Relaxed surfaces of BiSn3Te4 (R-3m)

Miller indices refer to the conventional cell with roughly a = 4.7 Å, c = 42.2 Å. A slab's termination, or an adsorbate's site, needn't be the most stable one. Unless it was free, the lattice is the bulk crystal's, which may come from another functional.

A (0 1 -1 11) slab (8 Bi, 24 Sn and 32 Te atoms), relaxed in r2SCAN+rVV10 with the first 26 atoms held:
64
Lattice="9.1779 0 0 2.2945 20.1798 0 0 0 25.457" pbc="T T F"
Sn 2.294 1.484 10.694
Sn 6.883 1.484 10.694
Te 4.589 3.617 11.006
Te 9.178 3.617 11.006
Sn 2.294 5.785 11.354
Sn 6.883 5.785 11.354
Te 4.589 7.953 11.702
Te 9.178 7.953 11.702
Sn 2.294 10.087 12.014
Sn 6.883 10.087 12.014
Te 4.589 12.263 12.371
Te 9.178 12.263 12.371
Bi 2.294 14.44 12.729
Bi 6.883 14.44 12.729
Te 4.589 16.618 13.086
Te 9.178 16.618 13.086
Sn 2.294 18.794 13.443
Sn 6.883 18.794 13.443
Te 2.294 0.748 13.755
Te 6.883 0.748 13.755
Sn 4.589 2.916 14.103
Sn 9.178 2.916 14.103
Te 2.294 5.083 14.451
Te 6.883 5.083 14.451
Sn 4.589 7.217 14.764
Sn 9.178 7.217 14.764
Te 2.283 1.709 7.736
Te 6.896 1.699 7.734
Bi 2.29 18.524 7.68
Sn 4.596 3.62 7.982
Sn 9.171 3.631 7.973
Te 2.303 6.19 8.352
Te 6.877 6.217 8.354
Sn 4.567 8.136 8.709
Sn 9.203 8.128 8.709
Te 2.293 10.691 8.915
Te 6.884 10.644 9.103
Sn 4.581 12.599 9.397
Sn 9.184 12.591 9.393
Te 6.881 15.23 9.358
Bi 4.532 17.255 9.647
Bi 9.227 17.264 9.651
Te 2.293 15.098 9.784
Te 6.883 19.435 10.38
Te 2.297 19.499 10.357
Te 2.295 9.446 15.077
Te 6.881 9.381 15.1
Te 6.885 13.782 15.673
Bi 4.646 11.626 15.81
Bi 9.128 11.617 15.806
Te 2.297 13.65 16.099
Sn 4.597 16.281 16.06
Sn 9.172 16.29 16.064
Te 2.294 18.237 16.354
Te 6.885 18.19 16.542
Sn 2.316 0.565 16.748
Sn 6.858 0.573 16.748
Te 4.58 2.511 17.105
Te 9.185 2.484 17.103
Sn 2.287 5.081 17.475
Sn 6.89 5.07 17.484
Te 4.6 6.992 17.721
Te 9.165 7.002 17.723
Bi 6.887 10.356 17.778

A (0 1 -1 11) slab (4 Bi, 12 Sn and 16 Te atoms), relaxed in r2SCAN+rVV10 with the first 12 atoms held:
32
Lattice="4.589 0 0 2.2945 20.1798 0 0 0 25.1005" pbc="T T F"
Sn 4.589 3.007 10.64
Te 2.294 5.175 10.988
Sn 4.589 7.309 11.3
Te 2.294 9.485 11.656
Bi 4.589 11.662 12.014
Te 2.294 13.839 12.372
Sn 4.589 16.015 12.729
Te 2.294 18.149 13.041
Sn 2.294 0.137 13.389
Te 4.589 2.305 13.737
Sn 2.294 4.439 14.049
Te 4.589 6.615 14.406
Sn 2.293 1.455 7.396
Te 4.587 3.384 7.55
Sn 2.294 5.844 8.09
Te 4.588 7.879 8.179
Sn 2.295 10.069 8.731
Te 4.589 12.32 8.918
Bi 2.295 14.48 9.008
Te 4.589 16.621 9.51
Sn 2.297 18.657 9.95
Te 2.293 0.822 10.255
Bi 2.294 8.834 14.937
Te 4.59 10.94 15.093
Sn 2.294 13.424 15.339
Te 4.59 15.426 15.695
Sn 2.292 17.78 16.048
Te 4.588 19.786 16.347
Sn 4.587 2.01 16.719
Te 2.294 3.986 17.039
Bi 4.589 6.321 17.837
Te 2.295 8.264 17.908

A (10-17) slab (8 Bi, 24 Sn and 32 Te atoms), relaxed in r2SCAN+rVV10:
64
Lattice="9.1779 0 0 -2.2945 16.7593 0 0 0 27.7015" pbc="T T F"
Bi -0.62 14.84 7.052
Te 2.29 6.636 7.664
Te 6.913 6.647 7.678
Sn 5.769 13.825 7.798
Sn -0.071 12.103 8.17
Te 0.022 2.995 8.429
Te 4.635 2.993 8.445
Sn 2.245 9.292 8.872
Sn 6.915 9.313 8.86
Te 4.68 16.084 9.334
Sn 0.021 5.842 9.431
Sn 4.597 5.838 9.425
Te 0.018 16.101 9.578
Te 2.214 12.576 9.955
Te 6.942 12.54 10.172
Bi 2.312 2.357 10.281
Bi 6.94 2.386 10.342
Te -0.015 8.872 10.814
Te 4.564 8.865 10.831
Sn 2.438 15.243 11.195
Sn 6.814 15.343 11.402
Te 6.879 5.134 11.785
Te 2.304 5.158 11.81
Sn 0.171 11.747 12.14
Sn 4.528 11.635 12.163
Te 0.029 1.488 12.675
Te 4.609 1.465 12.674
Sn 2.295 8.048 13.084
Sn 6.863 8.111 13.122
Te -0.006 14.622 13.536
Te 4.637 14.595 13.641
Bi 4.587 4.355 13.816
Bi 0.002 4.441 13.886
Te 6.835 10.96 14.06
Te 2.301 10.933 14.165
Sn 2.294 0.747 14.618
Sn 6.904 0.685 14.579
Te -0.02 7.33 15.028
Te 4.56 7.308 15.026
Sn 6.944 13.92 15.539
Sn 2.124 13.808 15.561
Te 2.285 3.638 15.892
Te 6.888 3.662 15.916
Sn 4.658 10.212 16.3
Sn -0.143 10.312 16.507
Te -2.269 16.69 16.87
Te 2.309 16.683 16.888
Bi 2.277 6.439 17.421
Bi 6.827 6.41 17.36
Te 4.53 13.015 17.53
Te 0.081 12.979 17.746
Te 2.276 9.454 18.123
Sn -0.008 2.958 18.276
Sn 4.568 2.954 18.27
Te 6.792 9.471 18.367
Sn 4.558 16.242 18.842
Sn 0.049 16.263 18.829
Te -0.046 5.803 19.256
Te 4.567 5.8 19.272
Sn 2.366 13.452 19.532
Sn 5.704 11.73 19.903
Te 6.854 2.149 20.024
Te 2.299 2.16 20.037
Bi 2.914 10.715 20.65

A (01-15) slab (6 Bi, 18 Sn and 24 Te atoms), relaxed in r2SCAN+rVV10 with the first 18 atoms held:
48
Lattice="9.1779 0 0 2.2945 15.4517 0 0 0 25.2315" pbc="T T F"
Te 2.294 12.503 10.821
Te 6.883 12.503 10.821
Bi 4.589 10.341 11.261
Bi 9.178 10.341 11.261
Te 2.294 8.179 11.701
Te 6.883 8.179 11.701
Sn 4.589 6.018 12.143
Sn 9.178 6.018 12.143
Te 2.294 3.913 12.61
Te 6.883 3.913 12.61
Sn 4.589 1.763 13.056
Sn 9.178 1.763 13.056
Te 4.589 15.065 13.502
Te 9.178 15.065 13.502
Sn 2.294 12.96 13.97
Sn 6.883 12.96 13.97
Te 4.589 10.799 14.411
Te 9.178 10.799 14.411
Te 9.174 14.25 7.387
Bi 2.447 12.584 7.897
Bi 6.734 12.555 7.898
Te 4.625 9.851 8.329
Te 9.16 9.843 8.367
Sn 6.964 7.83 8.733
Sn 2.238 7.743 8.772
Te 4.552 5.52 9.206
Te 9.222 5.496 9.153
Sn 4.584 14.405 9.467
Sn 6.88 3.325 9.606
Sn 2.347 3.569 9.577
Te 4.604 1.289 10.006
Te 9.155 1.296 10.02
Sn 9.191 14.87 10.243
Bi 6.907 8.471 15.094
Te 9.178 6.533 15.334
Bi 2.184 8.699 15.266
Te 4.505 6.605 15.475
Sn 2.448 4.308 15.624
Sn 6.878 4.277 15.644
Te 4.585 2.348 16.166
Te 9.137 2.412 16.177
Sn 2.365 0.019 16.416
Sn 7.14 0.132 16.404
Te 2.327 13.464 16.869
Te 6.892 13.48 16.915
Sn 9.841 10.655 17.293
Sn 5.052 11.251 17.325
Te 7.179 9.252 17.879

A (01-12) slab (6 Bi, 18 Sn and 24 Te atoms), relaxed in r2SCAN+rVV10:
48
Lattice="9.1779 0 0 0 14.2093 0 0 0 26.1873" pbc="T T F"
Sn 8.464 10.64 7.46
Sn 2.312 3.145 7.597
Te 0.12 1.275 8.196
Te 4.495 1.283 8.171
Te 2.246 8.326 8.347
Te 6.927 8.296 8.275
Bi 6.931 12.967 8.815
Bi 2.337 13.587 9.065
Sn 4.392 6.467 9.227
Sn 9.162 6.528 9.157
Te 4.645 11.466 10.013
Te 6.868 4.314 10.227
Te 9.162 11.544 10.19
Te 2.35 4.314 10.311
Sn 4.713 2.414 11.001
Sn 8.99 2.393 10.979
Sn 2.301 9.434 11.04
Sn 6.892 9.497 11.155
Te 2.287 0.382 12.03
Te 0.023 7.561 12.022
Te 4.563 7.571 12.014
Te 6.903 0.46 12.19
Bi 4.553 12.632 12.863
Sn 2.294 5.623 13.094
Sn 6.883 5.623 13.094
Bi 0.036 12.822 13.324
Te 6.864 10.785 13.997
Te 0.026 3.674 14.173
Te 4.566 3.684 14.165
Te 2.302 10.863 14.157
Sn 6.875 1.748 15.032
Sn 2.288 1.811 15.147
Sn 9.054 8.831 15.186
Sn 4.777 8.853 15.208
Te 2.239 6.931 15.876
Te 6.899 6.931 15.96
Te 4.605 13.911 15.998
Te 9.122 13.988 16.175
Sn 4.605 4.717 17.03
Sn 0.197 4.778 16.96
Bi 2.252 11.867 17.122
Bi 6.836 12.488 17.372
Te 2.343 2.919 17.841
Te 6.84 2.949 17.912
Te 0.094 9.962 18.017
Te 4.469 9.971 17.991
Sn 2.277 8.1 18.59
Sn 5.303 0.605 18.728

A (01-18) slab (4 Bi, 12 Sn and 16 Te atoms), relaxed in r2SCAN+rVV10 with the first 16 atoms held:
32
Lattice="4.589 0 0 0 17.527 0 0 0 24.0013" pbc="T T F"
Sn 2.294 1.555 10.418
Te 0 3.75 10.422
Sn 2.294 5.907 10.395
Te 0 8.112 10.406
Bi 2.294 10.318 10.418
Te 0 12.524 10.43
Sn 2.294 14.73 10.441
Te 0 16.886 10.414
Te 2.294 1.347 13.587
Sn 0 3.504 13.561
Te 2.294 5.709 13.572
Bi 0 7.915 13.583
Te 2.294 10.121 13.595
Sn 0 12.327 13.606
Te 2.294 14.483 13.58
Sn 0 16.679 13.583
Bi 0 12.412 7.033
Te 2.294 5.968 7.296
Te 2.294 10.423 7.305
Te 2.294 1.545 7.358
Sn 0 3.604 7.445
Sn 0 7.941 7.365
Te 2.294 14.709 7.394
Sn 0 16.785 7.427
Sn 2.294 1.448 16.575
Te 0 3.525 16.607
Sn 2.294 10.292 16.636
Sn 2.294 14.63 16.556
Te 0 16.689 16.643
Te 0 7.81 16.696
Te 0 12.265 16.705
Bi 2.294 5.821 16.969

A (0001) slab (3 Bi, 9 Sn and 12 Te atoms), relaxed in r2SCAN+rVV10 with the first 12 atoms held:
24
Lattice="7.9483 0 0 -3.9742 6.8834 0 0 0 26.6573" pbc="T T F"
Sn 5.299 0 10.683
Sn 1.325 2.294 10.683
Sn -2.649 4.589 10.683
Te 0 0 12.434
Te 3.974 2.294 12.434
Te 0 4.589 12.434
Sn 2.649 0 14.135
Sn -1.325 2.294 14.135
Sn 2.649 4.589 14.135
Te 5.299 0 15.898
Te 1.325 2.294 15.898
Te -2.649 4.589 15.898
Sn 7.169 0 6.992
Sn 4.364 1.619 6.992
Sn 0.39 5.264 6.992
Te 2.715 0 8.797
Te 6.591 2.238 8.797
Te 2.617 4.646 8.797
Bi 0.008 0 17.893
Bi 3.97 2.301 17.893
Bi -0.004 4.582 17.893
Te 2.646 0 19.452
Te -1.323 2.298 19.452
Te 2.651 4.586 19.452
